Relaxed surfaces of Sr2InOsO6 (P21/c)

Miller indices refer to the conventional cell with roughly a = 5.8 Å, b = 5.8 Å, c = 10.0 Å, beta = 125.1°. A slab's termination, or an adsorbate's site, needn't be the most stable one. Unless it was free, the lattice is the bulk crystal's, which may come from another functional.

A (001) slab (4 In, 24 O, 4 Os and 8 Sr atoms), relaxed in r2SCAN with the first 20 atoms held:
40
Lattice="8.0744 0 0 -0.0237 8.0744 0 0 0 21.8388" pbc="T T F"
O 5.982 0.292 8.282
O 3.76 1.941 8.27
O 1.933 4.329 8.282
O 7.786 5.978 8.27
In 0.017 0.017 8.573
Os 4.054 0.017 8.573
Os 0.005 4.054 8.573
In 4.042 4.054 8.573
O 0.299 2.13 8.875
O 6.152 3.78 8.863
O 4.325 6.168 8.875
O 2.103 7.817 8.863
O 4.281 0.362 10.496
O 0.232 4.399 10.496
Sr 2.137 1.886 10.585
Sr 6.225 1.937 10.589
Sr 6.163 5.923 10.585
Sr 2.176 5.974 10.589
O 3.707 3.835 10.679
O 7.732 7.872 10.679
O 0.356 0.159 6.49
O 4.382 4.195 6.491
O 7.908 3.757 6.646
O 3.859 7.795 6.645
Sr 1.819 2.091 6.748
Sr 5.95 2.245 6.743
Sr 5.845 6.128 6.747
Sr 1.901 6.283 6.743
O 0.178 1.925 12.235
O 4.205 5.964 12.232
O 5.999 3.903 12.261
O 1.949 7.938 12.265
Os 4.032 3.985 12.509
Os -0.019 8.021 12.509
In 0.065 4.016 12.598
In 4.09 8.054 12.599
O 6.212 0.221 12.848
O 3.918 2.123 12.842
O 2.164 4.262 12.846
O 7.942 6.159 12.844
